Relaxed structures from a DFT study of interstitial H at the 30° Shockley partial in Si (Fd-3m)

They can include metastable forms and reference structures, such as a clean host or a free molecule. Learned potentials proposed many of the starting structures, and made any amorphous part.

The defect in the perfect supercell (HSi576, charge -1), relaxed in r2SCAN:
577
Lattice="20.0042 -18.8602 0 20.0042 18.8602 0 0 0 15.3993" pbc="T T T"
Si 22.224 -15.72 0.002
Si 15.568 -13.361 0.002
Si 22.229 -13.362 0.002
Si 17.788 -12.573 0.002
Si 24.452 -12.575 0.003
Si 11.119 -10.216 0.003
Si 17.789 -10.216 0.003
Si 24.456 -10.217 0.003
Si 13.342 -9.431 0.003
Si 20.011 -9.43 0.003
Si 26.678 -9.43 0.003
Si 13.342 -7.073 0.003
Si 20.012 -7.073 0.003
Si 26.682 -7.072 0.003
Si 8.895 -6.285 0.003
Si 15.565 -6.287 0.003
Si 22.235 -6.286 0.003
Si 28.904 -6.284 0.001
Si 8.895 -3.928 0.003
Si 15.565 -3.93 0.003
Si 22.237 -3.929 0.003
Si 28.914 -3.926 0.005
Si 35.589 -3.946 0.01
Si 4.448 -3.143 0.003
Si 11.118 -3.143 0.003
Si 17.788 -3.144 0.003
Si 24.46 -3.143 0.002
Si 31.136 -3.137 0
Si 4.446 -0.785 0.002
Si 11.118 -0.786 0.003
Si 17.788 -0.787 0.003
Si 24.459 -0.785 0.003
Si 31.137 -0.782 0.001
Si 6.67 0 0.003
Si 13.341 0 0.003
Si 20.011 -0.001 0.003
Si 26.682 -0.002 0.003
Si 39.99 -0.007 0.001
Si 6.671 2.357 0.003
Si 13.341 2.357 0.003
Si 20.011 2.356 0.003
Si 26.682 2.357 0.003
Si 33.352 2.378 0.018
Si 8.894 3.143 0.003
Si 15.564 3.143 0.003
Si 22.234 3.143 0.003
Si 28.905 3.143 0.004
Si 8.896 5.5 0.003
Si 15.564 5.5 0.003
Si 22.233 5.5 0.003
Si 28.902 5.5 0.004
Si 11.118 6.287 0.003
Si 17.788 6.285 0.003
Si 24.456 6.287 0.003
Si 31.124 6.287 0.002
Si 11.12 8.644 0.003
Si 17.787 8.642 0.003
Si 24.455 8.644 0.003
Si 13.343 9.431 0.004
Si 20.009 9.431 0.003
Si 26.678 9.431 0.003
Si 13.34 11.786 -0.002
Si 20.008 11.789 0.002
Si 26.677 11.788 0.003
Si 15.567 12.563 0.011
Si 22.23 12.575 0.003
Si 22.23 14.933 0.002
Si 17.792 15.727 0.006
Si 33.338 0.036 0.062
Si 18.895 -15.72 1.926
Si 18.897 -13.362 1.927
Si 25.565 -13.36 1.928
Si 14.453 -12.575 1.927
Si 21.119 -12.575 1.928
Si 14.453 -10.218 1.928
Si 21.121 -10.217 1.928
Si 27.79 -10.215 1.928
Si 10.007 -9.429 1.927
Si 16.676 -9.431 1.928
Si 23.344 -9.43 1.928
Si 10.007 -7.072 1.928
Si 16.676 -7.074 1.928
Si 23.346 -7.073 1.928
Si 30.015 -7.07 1.926
Si 12.23 -6.286 1.928
Si 18.899 -6.287 1.928
Si 25.568 -6.286 1.927
Si 32.239 -6.285 1.926
Si 5.561 -3.928 1.927
Si 12.23 -3.929 1.928
Si 18.9 -3.93 1.928
Si 25.571 -3.928 1.928
Si 32.235 -3.928 1.926
Si 7.784 -3.142 1.927
Si 14.453 -3.144 1.928
Si 21.123 -3.144 1.927
Si 27.793 -3.141 1.926
Si 34.459 -3.139 1.921
Si 1.11 -0.784 1.922
Si 7.783 -0.785 1.927
Si 14.453 -0.786 1.928
Si 21.123 -0.787 1.927
Si 27.786 -0.783 1.934
Si 34.468 -0.776 1.945
Si 3.334 -0.001 1.927
Si 10.006 0 1.928
Si 16.675 -0.001 1.927
Si 23.345 -0.001 1.927
Si 30.006 -0.005 1.921
Si 36.69 -0.004 1.922
Si 3.335 2.357 1.926
Si 10.007 2.358 1.928
Si 16.676 2.357 1.928
Si 23.346 2.357 1.928
Si 30.01 2.354 1.931
Si 36.677 2.354 1.925
Si 5.558 3.143 1.927
Si 12.229 3.143 1.928
Si 18.899 3.142 1.928
Si 25.569 3.143 1.927
Si 32.229 3.154 1.933
Si 12.23 5.5 1.928
Si 18.899 5.499 1.928
Si 25.567 5.501 1.928
Si 32.23 5.508 1.933
Si 7.784 6.287 1.928
Si 14.453 6.285 1.929
Si 21.122 6.287 1.928
Si 27.79 6.288 1.928
Si 14.454 8.642 1.928
Si 21.121 8.644 1.928
Si 27.789 8.645 1.928
Si 10.009 9.432 1.927
Si 16.678 9.424 1.931
Si 23.343 9.431 1.927
Si 16.677 11.779 1.932
Si 23.342 11.788 1.927
Si 18.897 12.575 1.928
Si 25.565 12.575 1.927
Si 18.9 14.935 1.927
Si 21.122 15.718 1.93
Si 35.567 -3.926 3.849
Si 31.119 -0.782 3.849
Si 20.007 -16.504 3.852
Si 22.23 -15.718 3.853
Si 15.563 -13.362 3.852
Si 22.232 -13.36 3.853
Si 17.785 -12.576 3.852
Si 24.454 -12.573 3.853
Si 11.117 -10.211 3.855
Si 17.787 -10.218 3.853
Si 24.456 -10.216 3.853
Si 13.341 -9.43 3.853
Si 20.009 -9.431 3.853
Si 26.679 -9.429 3.853
Si 13.342 -7.073 3.853
Si 20.011 -7.074 3.853
Si 26.681 -7.071 3.853
Si 8.895 -6.284 3.852
Si 15.565 -6.287 3.853
Si 22.233 -6.287 3.853
Si 28.903 -6.284 3.852
Si 8.896 -3.927 3.852
Si 15.565 -3.93 3.853
Si 22.234 -3.93 3.853
Si 28.904 -3.926 3.852
Si 4.451 -3.142 3.853
Si 11.119 -3.143 3.853
Si 17.788 -3.144 3.853
Si 24.457 -3.143 3.853
Si 31.127 -3.14 3.852
Si 4.45 -0.785 3.851
Si 11.118 -0.785 3.853
Si 17.787 -0.787 3.852
Si 24.453 -0.786 3.855
Si 37.793 -0.784 3.851
Si 0.007 -0.002 3.853
Si 6.672 0.001 3.852
Si 13.341 0 3.853
Si 20.009 -0.002 3.852
Si 26.674 0 3.855
Si 33.345 -0.002 3.858
Si 6.672 2.358 3.852
Si 13.341 2.357 3.853
Si 20.011 2.356 3.852
Si 26.678 2.358 3.854
Si 33.343 2.357 3.852
Si 8.895 3.144 3.853
Si 15.565 3.142 3.853
Si 22.233 3.143 3.852
Si 28.901 3.145 3.852
Si 35.567 3.14 3.851
Si 8.896 5.501 3.853
Si 15.565 5.499 3.853
Si 22.233 5.5 3.852
Si 28.899 5.502 3.854
Si 11.119 6.288 3.853
Si 17.788 6.283 3.854
Si 24.456 6.287 3.852
Si 31.121 6.293 3.856
Si 11.12 8.645 3.852
Si 17.789 8.64 3.855
Si 24.455 8.645 3.852
Si 13.343 9.431 3.853
Si 20.01 9.43 3.853
Si 26.677 9.432 3.852
Si 13.343 11.788 3.852
Si 20.009 11.788 3.852
Si 26.677 11.789 3.852
Si 15.566 12.575 3.852
Si 22.232 12.574 3.853
Si 22.233 14.932 3.853
Si 17.787 15.718 3.852
Si 18.896 -15.719 5.778
Si 18.897 -13.361 5.778
Si 25.566 -13.359 5.778
Si 14.452 -12.575 5.778
Si 21.119 -12.575 5.778
Si 14.452 -10.217 5.778
Si 21.121 -10.217 5.778
Si 27.791 -10.215 5.778
Si 10.005 -9.424 5.778
Si 16.675 -9.431 5.778
Si 23.344 -9.43 5.778
Si 10.006 -7.068 5.778
Si 16.676 -7.074 5.778
Si 23.346 -7.073 5.778
Si 30.014 -7.07 5.778
Si 12.23 -6.286 5.778
Si 18.899 -6.288 5.778
Si 25.568 -6.286 5.778
Si 32.237 -6.284 5.778
Si 5.563 -3.928 5.778
Si 12.23 -3.929 5.778
Si 18.899 -3.93 5.778
Si 25.569 -3.928 5.778
Si 32.235 -3.926 5.778
Si 7.785 -3.142 5.778
Si 14.453 -3.144 5.778
Si 21.122 -3.144 5.778
Si 27.792 -3.142 5.778
Si 34.459 -3.143 5.778
Si 1.119 -0.785 5.778
Si 7.784 -0.785 5.778
Si 14.453 -0.786 5.778
Si 21.119 -0.787 5.778
Si 27.79 -0.784 5.778
Si 34.453 -0.785 5.778
Si 3.341 0 5.778
Si 10.007 0 5.778
Si 16.676 -0.001 5.778
Si 23.339 -0.001 5.778
Si 30.015 -0.002 5.778
Si 36.679 -0.002 5.778
Si 3.338 2.357 5.778
Si 10.007 2.358 5.778
Si 16.676 2.356 5.778
Si 23.344 2.357 5.778
Si 30.011 2.357 5.778
Si 36.677 2.356 5.778
Si 5.561 3.144 5.778
Si 12.23 3.143 5.778
Si 18.9 3.14 5.778
Si 25.566 3.144 5.778
Si 32.235 3.144 5.778
Si 12.23 5.501 5.778
Si 18.9 5.497 5.778
Si 25.566 5.502 5.778
Si 32.233 5.502 5.778
Si 7.785 6.288 5.778
Si 14.454 6.286 5.778
Si 21.122 6.286 5.778
Si 27.788 6.29 5.778
Si 14.454 8.643 5.777
Si 21.122 8.644 5.777
Si 27.788 8.647 5.778
Si 10.009 9.432 5.778
Si 16.677 9.43 5.778
Si 23.344 9.431 5.778
Si 16.675 11.789 5.778
Si 23.343 11.788 5.778
Si 18.898 12.575 5.778
Si 25.566 12.575 5.778
Si 18.897 14.933 5.778
Si 21.121 15.717 5.778
Si 20.007 -16.504 7.704
Si 22.23 -15.718 7.703
Si 15.562 -13.362 7.703
Si 22.232 -13.36 7.703
Si 17.785 -12.576 7.703
Si 24.454 -12.573 7.703
Si 11.117 -10.211 7.7
Si 17.787 -10.218 7.703
Si 24.456 -10.216 7.703
Si 13.341 -9.43 7.703
Si 20.009 -9.431 7.703
Si 26.679 -9.429 7.703
Si 13.342 -7.073 7.703
Si 20.011 -7.074 7.703
Si 26.681 -7.071 7.703
Si 8.895 -6.284 7.703
Si 15.565 -6.287 7.703
Si 22.233 -6.287 7.703
Si 28.903 -6.284 7.704
Si 8.896 -3.927 7.703
Si 15.565 -3.93 7.703
Si 22.234 -3.93 7.703
Si 28.904 -3.926 7.704
Si 35.567 -3.926 7.707
Si 4.451 -3.142 7.702
Si 11.119 -3.143 7.703
Si 17.788 -3.144 7.703
Si 24.457 -3.144 7.703
Si 31.127 -3.14 7.704
Si 4.45 -0.784 7.704
Si 11.118 -0.786 7.703
Si 17.787 -0.787 7.703
Si 24.453 -0.786 7.7
Si 31.119 -0.782 7.706
Si 37.793 -0.784 7.704
Si 0.007 -0.002 7.702
Si 6.672 0 7.703
Si 13.341 0 7.703
Si 20.009 -0.002 7.704
Si 26.674 -0.001 7.7
Si 33.344 -0.002 7.697
Si 6.672 2.358 7.703
Si 13.341 2.357 7.702
Si 20.011 2.356 7.703
Si 26.678 2.358 7.702
Si 33.343 2.357 7.703
Si 8.895 3.144 7.703
Si 15.565 3.142 7.702
Si 22.233 3.143 7.703
Si 28.902 3.145 7.703
Si 35.567 3.14 7.705
Si 8.896 5.501 7.703
Si 15.565 5.499 7.702
Si 22.233 5.5 7.703
Si 28.899 5.502 7.701
Si 11.119 6.287 7.703
Si 17.788 6.283 7.701
Si 24.456 6.287 7.703
Si 31.121 6.293 7.7
Si 11.12 8.645 7.703
Si 17.789 8.64 7.7
Si 24.455 8.645 7.703
Si 13.343 9.431 7.702
Si 20.01 9.43 7.702
Si 26.677 9.432 7.703
Si 13.343 11.788 7.703
Si 20.009 11.788 7.703
Si 26.677 11.789 7.703
Si 15.566 12.575 7.703
Si 22.232 12.574 7.702
Si 22.233 14.932 7.702
Si 17.787 15.718 7.704
Si 18.895 -15.72 9.629
Si 18.897 -13.362 9.629
Si 25.565 -13.36 9.628
Si 14.453 -12.575 9.629
Si 21.119 -12.575 9.628
Si 14.453 -10.218 9.627
Si 21.121 -10.217 9.628
Si 27.79 -10.215 9.628
Si 10.007 -9.429 9.628
Si 16.676 -9.431 9.628
Si 23.344 -9.43 9.628
Si 10.007 -7.072 9.628
Si 16.676 -7.074 9.628
Si 23.346 -7.073 9.628
Si 30.015 -7.07 9.629
Si 12.23 -6.287 9.628
Si 18.899 -6.287 9.628
Si 25.568 -6.286 9.628
Si 32.239 -6.285 9.629
Si 5.561 -3.928 9.628
Si 12.23 -3.929 9.628
Si 18.9 -3.93 9.628
Si 25.571 -3.928 9.628
Si 32.235 -3.928 9.63
Si 7.784 -3.142 9.628
Si 14.453 -3.144 9.628
Si 21.123 -3.144 9.628
Si 27.793 -3.141 9.63
Si 34.459 -3.139 9.634
Si 1.11 -0.784 9.633
Si 7.783 -0.785 9.628
Si 14.453 -0.786 9.628
Si 21.123 -0.787 9.628
Si 27.786 -0.783 9.622
Si 34.468 -0.776 9.61
Si 3.334 -0.001 9.628
Si 10.006 0 9.628
Si 16.675 -0.001 9.628
Si 23.345 -0.001 9.628
Si 30.006 -0.005 9.634
Si 36.69 -0.004 9.633
Si 3.335 2.357 9.629
Si 10.007 2.357 9.628
Si 16.676 2.357 9.628
Si 23.346 2.357 9.628
Si 30.01 2.354 9.625
Si 36.677 2.354 9.631
Si 5.558 3.143 9.628
Si 12.23 3.143 9.627
Si 18.899 3.142 9.628
Si 25.569 3.143 9.628
Si 32.229 3.154 9.623
Si 12.23 5.5 9.627
Si 18.899 5.499 9.627
Si 25.567 5.501 9.627
Si 32.23 5.508 9.623
Si 7.784 6.287 9.628
Si 14.454 6.285 9.627
Si 21.122 6.287 9.628
Si 27.79 6.288 9.627
Si 14.454 8.642 9.627
Si 21.121 8.644 9.628
Si 27.789 8.645 9.627
Si 10.009 9.432 9.628
Si 16.678 9.424 9.624
Si 23.343 9.431 9.628
Si 16.677 11.779 9.624
Si 23.342 11.788 9.628
Si 18.897 12.575 9.627
Si 25.565 12.575 9.628
Si 18.9 14.934 9.629
Si 21.122 15.718 9.626
Si 35.589 -3.946 11.546
Si 33.339 0.036 11.494
Si 33.352 2.378 11.537
Si 15.566 12.563 11.545
Si 17.792 15.727 11.55
Si 20.001 -16.509 11.557
Si 22.224 -15.721 11.554
Si 15.568 -13.361 11.554
Si 22.229 -13.362 11.553
Si 17.788 -12.572 11.554
Si 24.452 -12.575 11.553
Si 11.119 -10.216 11.553
Si 17.789 -10.216 11.553
Si 24.455 -10.217 11.552
Si 13.342 -9.431 11.553
Si 20.011 -9.43 11.553
Si 26.678 -9.43 11.553
Si 13.342 -7.073 11.552
Si 20.012 -7.072 11.553
Si 26.681 -7.072 11.552
Si 8.895 -6.286 11.553
Si 15.565 -6.287 11.552
Si 22.235 -6.286 11.553
Si 28.904 -6.284 11.555
Si 8.895 -3.928 11.553
Si 15.565 -3.93 11.552
Si 22.237 -3.929 11.553
Si 28.914 -3.926 11.55
Si 4.448 -3.143 11.553
Si 11.118 -3.143 11.553
Si 17.788 -3.144 11.553
Si 24.46 -3.143 11.554
Si 31.136 -3.137 11.556
Si 4.446 -0.785 11.553
Si 11.118 -0.786 11.553
Si 17.788 -0.787 11.552
Si 24.459 -0.785 11.553
Si 31.137 -0.782 11.554
Si 37.76 -0.775 11.588
Si 6.67 0 11.553
Si 13.341 0 11.553
Si 20.011 -0.001 11.553
Si 26.682 -0.001 11.553
Si 39.99 -0.007 11.555
Si 6.671 2.358 11.553
Si 13.341 2.357 11.552
Si 20.011 2.356 11.552
Si 26.682 2.357 11.552
Si 8.894 3.143 11.552
Si 15.564 3.143 11.552
Si 22.234 3.143 11.553
Si 28.904 3.143 11.552
Si 35.577 3.144 11.561
Si 8.896 5.5 11.552
Si 15.564 5.5 11.552
Si 22.233 5.5 11.552
Si 28.901 5.5 11.552
Si 11.118 6.287 11.552
Si 17.788 6.285 11.552
Si 24.456 6.287 11.553
Si 31.124 6.287 11.553
Si 11.12 8.644 11.553
Si 17.787 8.642 11.552
Si 24.455 8.644 11.552
Si 13.343 9.431 11.551
Si 20.009 9.431 11.552
Si 26.678 9.431 11.553
Si 13.34 11.786 11.557
Si 20.008 11.789 11.553
Si 26.677 11.788 11.553
Si 22.23 12.575 11.552
Si 22.23 14.933 11.553
Si 18.876 -15.728 13.477
Si 18.895 -13.368 13.477
Si 25.564 -13.362 13.477
Si 14.454 -12.575 13.477
Si 21.116 -12.576 13.477
Si 14.453 -10.218 13.477
Si 21.122 -10.218 13.477
Si 27.788 -10.22 13.477
Si 10.007 -9.429 13.477
Si 16.676 -9.431 13.477
Si 23.344 -9.43 13.477
Si 10.007 -7.072 13.477
Si 16.677 -7.073 13.477
Si 23.347 -7.072 13.477
Si 30.013 -7.08 13.477
Si 12.23 -6.287 13.477
Si 18.899 -6.287 13.477
Si 25.57 -6.285 13.477
Si 32.227 -6.283 13.477
Si 5.561 -3.928 13.477
Si 12.23 -3.929 13.477
Si 18.9 -3.93 13.477
Si 25.576 -3.926 13.477
Si 32.249 -3.921 13.477
Si 34.487 -3.21 13.478
Si 7.783 -3.142 13.477
Si 14.453 -3.144 13.477
Si 21.123 -3.144 13.477
Si 27.8 -3.14 13.477
H 32.553 -1.466 13.477
Si 34.154 -0.894 13.477
Si 1.105 -0.784 13.477
Si 7.783 -0.785 13.477
Si 14.453 -0.786 13.477
Si 21.123 -0.786 13.477
Si 27.801 -0.78 13.477
Si 36.534 -0.052 13.477
Si 3.33 -0.002 13.477
Si 10.006 0 13.477
Si 16.676 -0.001 13.477
Si 23.346 -0.001 13.477
Si 30.026 0.001 13.477
Si 36.669 2.31 13.477
Si 3.334 2.356 13.477
Si 10.006 2.358 13.477
Si 16.676 2.357 13.477
Si 23.346 2.357 13.477
Si 30.013 2.356 13.477
Si 5.557 3.142 13.477
Si 12.229 3.143 13.477
Si 18.899 3.142 13.477
Si 25.57 3.142 13.477
Si 32.24 3.138 13.477
Si 12.23 5.501 13.477
Si 18.899 5.499 13.477
Si 25.568 5.5 13.477
Si 32.236 5.496 13.477
Si 7.782 6.284 13.477
Si 14.453 6.287 13.477
Si 21.122 6.287 13.477
Si 27.791 6.286 13.477
Si 14.453 8.644 13.477
Si 21.121 8.644 13.477
Si 27.789 8.644 13.477
Si 10.004 9.426 13.477
Si 16.676 9.43 13.477
Si 23.343 9.431 13.477
Si 16.674 11.786 13.477
Si 23.342 11.788 13.477
Si 18.896 12.576 13.477
Si 25.565 12.575 13.477
Si 18.894 14.934 13.477
Si 21.117 15.718 13.477
Si 20.001 -16.509 15.398
Si 37.76 -0.775 15.366
Si 35.576 3.144 15.394
